Relaxed structures: Im-3m Na(110) on I4/mmm Gd2BiO2(001)

12 cells of Na(110) on 10 of Gd2BiO2(001), with [1-11] along [110]; the film is strained by +1.9% and −0.4% in the plane and −0.7% along its normal. The learned potential PET-MAD placed the film on the substrate, for up to three pairs of terminations. DFT then relaxed up to 6 Å on each side of the interface, with the rest of the substrate held and the rest of the film rigid, and the same atoms of each slab alone.

The interface (Bi20Gd40Na48O40), relaxed in r2SCAN+rVV10:
148
Lattice="-7.7642 7.7642 0 -11.6463 -7.7642 0 0 0 35.84" pbc="T T F"
Gd -9.707 -5.82 6.965
Gd -13.589 -1.938 6.965
Gd -9.707 -1.938 6.965
Gd -5.825 -1.938 6.965
Gd -13.589 1.944 6.965
Gd -9.707 1.944 6.965
Gd -5.825 1.944 6.965
Gd -1.943 1.944 6.965
Gd -9.707 5.826 6.965
Gd -5.825 5.826 6.965
O -11.648 -5.82 7.916
O -13.589 -3.88 7.919
O -9.707 -3.88 7.919
O -5.824 -3.88 7.919
O -15.53 -1.938 7.916
O -11.648 -1.938 7.916
O -7.766 -1.938 7.916
O -3.884 -1.938 7.916
O -17.471 0.002 7.919
O -13.589 0.002 7.919
O -9.707 0.002 7.919
O -5.824 0.002 7.919
O -1.942 0.002 7.919
O -15.53 1.945 7.916
O -11.648 1.945 7.916
O -7.766 1.945 7.916
O -3.884 1.945 7.916
O -9.707 3.884 7.919
O -5.824 3.884 7.919
O -7.766 5.827 7.916
Gd -11.65 -3.88 9.139
Gd -7.768 -3.88 9.139
Gd -15.532 0.002 9.139
Gd -11.65 0.002 9.139
Gd -7.768 0.002 9.139
Gd -3.886 0.002 9.139
Gd -0.004 0.002 9.139
Gd -11.65 3.884 9.139
Gd -7.768 3.884 9.139
Gd -3.886 3.884 9.139
Bi -9.705 -5.823 11.189
Bi -13.587 -1.941 11.189
Bi -9.705 -1.941 11.189
Bi -5.823 -1.941 11.189
Bi -13.587 1.941 11.189
Bi -9.705 1.941 11.189
Bi -5.823 1.941 11.189
Bi -1.941 1.941 11.189
Bi -9.705 5.823 11.189
Bi -5.823 5.823 11.189
Gd -7.756 -3.884 13.345
Gd -11.665 0.006 13.332
Gd -7.754 0.013 13.334
Gd -11.642 -7.757 13.403
Gd -11.649 -3.889 13.364
Gd -15.537 0 13.38
Gd -3.855 0.019 13.381
Gd -11.642 3.893 13.354
Gd -7.757 3.888 13.389
Gd -3.896 3.877 13.394
O -11.659 -1.935 14.439
O -7.747 -1.931 14.429
O -9.714 0.003 14.431
O -11.631 -5.812 14.53
O -13.592 -3.887 14.505
O -9.696 -3.878 14.473
O -5.815 -3.877 14.471
O -15.547 -1.948 14.52
O -3.856 -1.925 14.491
O -17.464 0.006 14.521
O -13.597 0.01 14.484
O -5.81 0.02 14.475
O -11.665 1.942 14.47
O -7.773 1.936 14.481
O -3.876 1.945 14.524
O -15.519 1.951 14.503
O -9.711 3.886 14.484
O -5.83 3.876 14.548
O -7.76 5.828 14.535
O -1.923 0.009 14.551
Gd -9.685 -5.8 15.634
Gd -13.575 -1.927 15.602
Gd -9.696 -1.922 15.563
Gd -5.82 -1.93 15.579
Gd -9.726 1.92 15.587
Gd -5.845 1.924 15.647
Gd -13.579 1.955 15.622
Gd -13.581 -5.808 15.655
Gd -17.474 -1.929 15.665
Gd -9.708 5.802 15.652
Bi -7.837 -0.222 17.839
Bi -8.164 3.642 17.846
Bi -7.524 -3.473 17.906
Bi -11.59 -3.426 17.865
Bi -11.792 -0.235 17.914
Bi -15.493 -0.045 17.906
Bi -11.696 3.941 17.896
Bi -18.906 0.093 18.001
Bi -3.803 0.262 17.993
Bi -3.874 3.408 18.05
Na -9.535 -5.199 19.431
Na -6.074 5.18 19.465
Na -12.836 -5.681 19.551
Na -9.519 6.018 19.571
Na -10.021 1.821 19.653
Na -6.508 1.807 19.659
Na -13.642 1.994 19.656
Na -13.794 -2.143 19.786
Na -5.576 -1.763 19.812
Na -9.666 -1.782 19.907
Na -16.587 -0.086 20.828
Na -3.794 1.618 20.921
Na -8.401 3.81 22.829
Na -11.616 -2.698 23.045
Na -15.953 -3.212 23.064
Na -7.467 -2.064 23.127
Na -12.48 3.276 23.064
Na -9.029 -5.245 23.244
Na -3.251 -1.214 23.183
Na -14.066 -0.01 23.227
Na -10.034 0.536 23.207
Na -7.103 7.064 23.224
Na -13.171 -5.748 23.381
Na -6.037 1.179 23.388
Na -11.184 -5.532 26.083
Na -13.772 -2.944 26.083
Na -9.566 -2.297 26.083
Na -5.361 -1.65 26.083
Na -16.36 -0.355 26.083
Na -12.154 0.292 26.083
Na -7.949 0.939 26.083
Na -3.743 1.586 26.083
Na -14.742 2.88 26.083
Na -10.537 3.527 26.083
Na -6.331 4.174 26.083
Na -8.919 6.762 26.083
Na -13.285 -5.85 28.996
Na -9.079 -5.203 28.996
Na -15.873 -3.262 28.996
Na -11.667 -2.615 28.996
Na -7.462 -1.968 28.996
Na -3.256 -1.321 28.996
Na -18.461 -0.674 28.996
Na -14.255 -0.027 28.996
Na -10.05 0.62 28.996
Na -5.844 1.267 28.996
Na -12.638 3.208 28.996
Na -8.432 3.855 28.996

The strained slab of Im-3m Na(110) alone (Na48), relaxed in r2SCAN+rVV10:
48
Lattice="-7.7642 7.7642 0 -11.6463 -7.7642 0 0 0 22.4" pbc="T T F"
Na -11.163 -5.514 6.829
Na -13.751 -2.926 6.829
Na -9.545 -2.279 6.829
Na -5.34 -1.632 6.829
Na -16.339 -0.338 6.829
Na -12.133 0.309 6.829
Na -7.927 0.956 6.829
Na -3.722 1.603 6.829
Na -14.721 2.897 6.829
Na -10.516 3.544 6.829
Na -6.31 4.191 6.829
Na -8.898 6.779 6.829
Na -13.267 -5.84 9.743
Na -9.062 -5.193 9.743
Na -15.855 -3.251 9.743
Na -11.649 -2.604 9.743
Na -7.444 -1.957 9.743
Na -3.238 -1.31 9.743
Na -18.443 -0.663 9.743
Na -14.238 -0.016 9.743
Na -10.032 0.631 9.743
Na -5.826 1.278 9.743
Na -12.62 3.219 9.743
Na -8.414 3.866 9.743
Na -11.163 -5.52 12.659
Na -13.751 -2.932 12.659
Na -9.546 -2.285 12.659
Na -5.34 -1.638 12.659
Na -16.34 -0.344 12.659
Na -12.134 0.303 12.659
Na -7.928 0.95 12.659
Na -3.723 1.597 12.659
Na -14.722 2.891 12.659
Na -10.516 3.538 12.659
Na -6.311 4.185 12.659
Na -8.899 6.773 12.659
Na -13.264 -5.838 15.571
Na -9.059 -5.191 15.571
Na -15.852 -3.25 15.571
Na -11.647 -2.603 15.571
Na -7.441 -1.956 15.571
Na -3.236 -1.309 15.571
Na -18.441 -0.662 15.571
Na -14.235 -0.015 15.571
Na -10.029 0.632 15.571
Na -5.824 1.279 15.571
Na -12.617 3.22 15.571
Na -8.412 3.867 15.571

The interface (Bi20Gd40Na48O40), relaxed in r2SCAN+rVV10:
148
Lattice="-7.7642 7.7642 0 -11.6463 -7.7642 0 0 0 38.4" pbc="T T F"
Bi -11.655 -3.882 7.617
Bi -7.773 -3.882 7.617
Bi -15.537 0 7.617
Bi -11.655 0 7.617
Bi -7.773 0 7.617
Bi -3.891 0 7.617
Bi -0.009 0 7.617
Bi -11.655 3.882 7.617
Bi -7.773 3.882 7.617
Bi -3.891 3.882 7.617
Gd -9.717 -5.822 10.081
Gd -13.599 -1.94 10.081
Gd -9.717 -1.94 10.081
Gd -5.834 -1.94 10.081
Gd -13.599 1.942 10.081
Gd -9.717 1.942 10.081
Gd -5.834 1.942 10.081
Gd -1.952 1.942 10.081
Gd -9.717 5.824 10.081
Gd -5.834 5.824 10.081
O -11.656 -5.822 11.185
O -13.596 -3.881 11.184
O -9.714 -3.881 11.184
O -5.832 -3.881 11.184
O -15.538 -1.94 11.185
O -11.656 -1.94 11.185
O -7.774 -1.94 11.185
O -3.891 -1.94 11.185
O -17.478 0.001 11.184
O -13.596 0.001 11.184
O -9.714 0.001 11.184
O -5.832 0.001 11.184
O -1.95 0.001 11.184
O -15.538 1.943 11.185
O -11.656 1.943 11.185
O -7.773 1.943 11.185
O -3.891 1.943 11.185
O -9.714 3.883 11.184
O -5.832 3.883 11.184
O -7.774 5.825 11.185
Gd -11.657 -3.879 12.263
Gd -7.775 -3.88 12.263
Gd -15.539 0.003 12.263
Gd -11.657 0.003 12.263
Gd -7.775 0.003 12.263
Gd -3.893 0.003 12.263
Gd -0.011 0.003 12.263
Gd -11.657 3.885 12.263
Gd -7.775 3.885 12.263
Gd -3.893 3.885 12.263
Bi -9.705 -5.823 14.464
Bi -13.587 -1.941 14.464
Bi -9.705 -1.941 14.464
Bi -5.823 -1.941 14.464
Bi -13.587 1.941 14.464
Bi -9.705 1.941 14.464
Bi -5.823 1.941 14.464
Bi -1.941 1.941 14.464
Bi -9.705 5.823 14.464
Bi -5.823 5.823 14.464
Gd -11.646 -7.759 16.59
Gd -15.523 -3.878 16.572
Gd -11.638 -3.877 16.592
Gd -7.763 -3.879 16.607
Gd -15.53 0.009 16.599
Gd -11.646 0.003 16.603
Gd -7.762 -0.003 16.6
Gd -3.881 0 16.59
Gd -11.653 3.883 16.593
Gd -7.769 3.883 16.572
O -11.651 -5.819 17.79
O -13.586 -3.88 17.776
O -9.705 -3.88 17.802
O -5.822 -3.878 17.803
O -15.525 -1.94 17.78
O -11.64 -1.939 17.797
O -7.755 -1.938 17.806
O -3.876 -1.939 17.79
O -17.473 0.003 17.798
O -13.589 0.003 17.802
O -9.703 0.003 17.803
O -5.819 0.003 17.798
O -1.94 0.003 17.792
O -15.536 1.944 17.807
O -11.652 1.944 17.797
O -7.766 1.946 17.781
O -3.883 1.947 17.775
O -9.706 3.886 17.776
O -5.823 3.885 17.759
O -7.762 5.823 17.775
Gd -9.724 -5.823 18.849
Gd -13.585 -1.949 18.83
Gd -9.695 -1.938 18.848
Gd -5.804 -1.935 18.849
Gd -13.597 1.944 18.849
Gd -1.953 1.949 18.828
Gd -9.707 1.955 18.831
Gd -5.825 1.959 18.818
Gd -9.692 5.821 18.829
Gd -5.82 5.811 18.817
Na -15.408 -3.721 21.913
Na -7.894 3.731 21.914
Na -11.297 -3.191 22.009
Na -11.995 3.175 22.016
Na -8.344 -5.464 22.205
Na -7.18 -2.306 22.204
Na -17.833 -0.822 22.229
Na -13.634 -0.267 22.18
Na -9.653 0.262 22.18
Na -5.474 0.834 22.233
Na -12.636 -6.334 22.257
Na -2.923 -1.436 22.253
Na -13.286 -3.253 25.037
Na -10.011 3.247 25.04
Na -5.827 3.881 25.023
Na -9.137 -2.608 25.116
Na -3.245 1.297 25.132
Na -14.156 2.6 25.117
Na -8.411 6.463 25.127
Na -10.625 -5.84 25.151
Na -4.91 -1.929 25.156
Na -15.807 -0.649 25.155
Na -11.647 -0.004 25.179
Na -7.491 0.644 25.159
Na -12.779 -6.159 28.053
Na -8.574 -5.512 28.053
Na -15.367 -3.571 28.053
Na -11.162 -2.924 28.053
Na -6.956 -2.277 28.053
Na -2.751 -1.63 28.053
Na -17.955 -0.983 28.053
Na -13.75 -0.336 28.053
Na -9.544 0.311 28.053
Na -5.339 0.958 28.053
Na -12.132 2.9 28.053
Na -7.927 3.547 28.053
Na -10.675 -5.83 30.966
Na -13.263 -3.242 30.966
Na -9.057 -2.595 30.966
Na -4.852 -1.948 30.966
Na -15.851 -0.654 30.966
Na -11.645 -0.007 30.966
Na -7.44 0.64 30.966
Na -3.234 1.287 30.966
Na -14.233 2.581 30.966
Na -10.028 3.228 30.966
Na -5.822 3.875 30.966
Na -8.41 6.463 30.966
